Relaxed surfaces of Li2ZnSnTe4 (I-42m)

Miller indices refer to the conventional cell with roughly a = 6.2 Å, c = 13.1 Å. A slab's termination, or an adsorbate's site, needn't be the most stable one. Unless it was free, the lattice is the bulk crystal's, which may come from another functional.

A (101) slab (6 Li, 3 Sn, 12 Te and 3 Zn atoms), relaxed in r2SCAN+rVV10 with the first 10 atoms held:
24
Lattice="6.1478 0 0 -3.0739 7.1615 0 0 0 30.2005" pbc="T T F"
Sn 0 3.203 11.955
Te 4.56 1.055 12.693
Li 3.074 6.124 13.343
Te 1.588 3.988 14.086
Zn 3.074 1.884 14.732
Te -1.486 6.941 15.377
Li 0 4.805 16.12
Te 4.56 2.713 16.77
Sn 0 0.565 17.508
Te 1.486 5.578 18.245
Te -1.069 4.891 7.3
Li -0.518 2.275 7.996
Te 1.181 6.288 8.24
Zn 3.101 4.663 9.184
Te 1.594 2.411 9.765
Li 3.126 0.223 10.505
Te -1.593 5.377 11.314
Li 3.043 3.469 18.93
Te 1.547 1.287 19.728
Zn 0.099 6.327 20.303
Te -1.559 4.362 20.937
Li -0.422 2.055 21.514
Te 4.282 0.004 22.52
Sn -2.21 6.435 22.732

A (213) slab (10 Li, 5 Sn, 20 Te and 5 Zn atoms), relaxed in r2SCAN+rVV10 with the first 14 atoms held:
40
Lattice="7.7933 0 0 2.4248 13.5313 0 0 0 25.5201" pbc="T T F"
Li 3.897 10.474 10.846
Te 4.021 1.444 11.151
Sn 7.793 12.569 11.425
Te 7.888 3.451 11.777
Li 1.472 1.133 12.005
Te 4.021 5.494 12.272
Zn 5.369 3.228 12.584
Te 7.969 7.673 12.82
Li 1.472 5.323 13.164
Te 4.021 9.824 13.47
Sn 5.369 7.417 13.744
Te 7.888 11.831 14.095
Li 9.265 9.512 14.323
Te 1.596 0.343 14.59
Te 2.621 0.672 6.873
Te 6.707 2.72 7.455
Li 6.057 11.939 7.601
Zn 0.544 0.861 8.24
Te 2.325 5.587 8.25
Li 4.288 1.974 8.482
Te 6.218 6.842 8.659
Te 2.169 8.311 8.91
Sn 7.651 4.581 9.224
Te 6.474 10.644 9.923
Li 4.032 6.752 10.038
Zn 7.682 8.293 10.242
Te 2.553 12.772 10.319
Zn 5.404 11.714 14.862
Te 5.454 2.553 15.107
Li 6.789 0.272 15.458
Te 1.544 4.444 15.812
Li 6.735 4.462 16.379
Sn 3.027 1.985 16.53
Zn 2.819 6.504 16.459
Te 5.383 6.828 16.48
Te 9.235 8.611 17.042
Sn 2.87 11.016 17.263
Li 6.599 9.061 17.362
Te 5.814 11.592 17.583
Te 8.558 12.659 17.992

A (116) slab (12 Li, 6 Sn, 24 Te and 6 Zn atoms), relaxed in r2SCAN+rVV10 with the first 20 atoms held:
48
Lattice="8.6943 0 0 0 14.5574 0 0 0 25.9132" pbc="T T F"
Te 2.246 1.132 11.003
Te 6.448 1.132 11.003
Te 0 8.352 11.047
Te 4.347 8.482 10.983
Sn 0 1.854 12.458
Zn 4.347 1.854 12.458
Li 2.174 9.132 12.458
Li 6.521 9.132 12.458
Te 0 4.587 12.914
Te 2.101 11.795 12.935
Te 6.593 11.795 12.935
Te 4.347 4.458 12.979
Li 2.174 5.238 14.389
Li 6.521 5.238 14.389
Zn 0 12.517 14.389
Sn 4.347 12.517 14.389
Te 4.347 0.693 14.846
Te 0 0.563 14.91
Te 2.246 7.901 14.866
Te 6.448 7.901 14.866
Te 1.872 8.955 7.003
Te 6.17 9.931 7.324
Te 4.761 12.012 8.488
Zn 3.743 9.509 8.66
Sn 8.68 9.911 8.714
Te 2.078 5.272 8.909
Te 6.512 5.41 8.854
Li 2.742 2.763 9.004
Te 0.269 12.563 9.203
Li 7.251 2.957 9.269
Li 6.607 12.902 10.423
Sn 4.295 5.771 10.51
Zn 8.643 5.796 10.46
Li 2.533 12.841 10.515
Li 2.163 1.692 16.117
Li 6.529 1.696 16.113
Sn 0.001 8.756 16.159
Zn 4.348 8.731 16.299
Te 0.013 11.404 16.833
Te 4.363 11.33 16.88
Te 2.206 4.236 17.014
Te 6.468 4.237 17.015
Zn 8.684 5.355 17.675
Li 2.221 9.719 18.164
Li 6.479 9.692 18.181
Te 8.691 7.76 18.725
Te 4.339 7.995 18.795
Sn 4.337 5.089 18.865
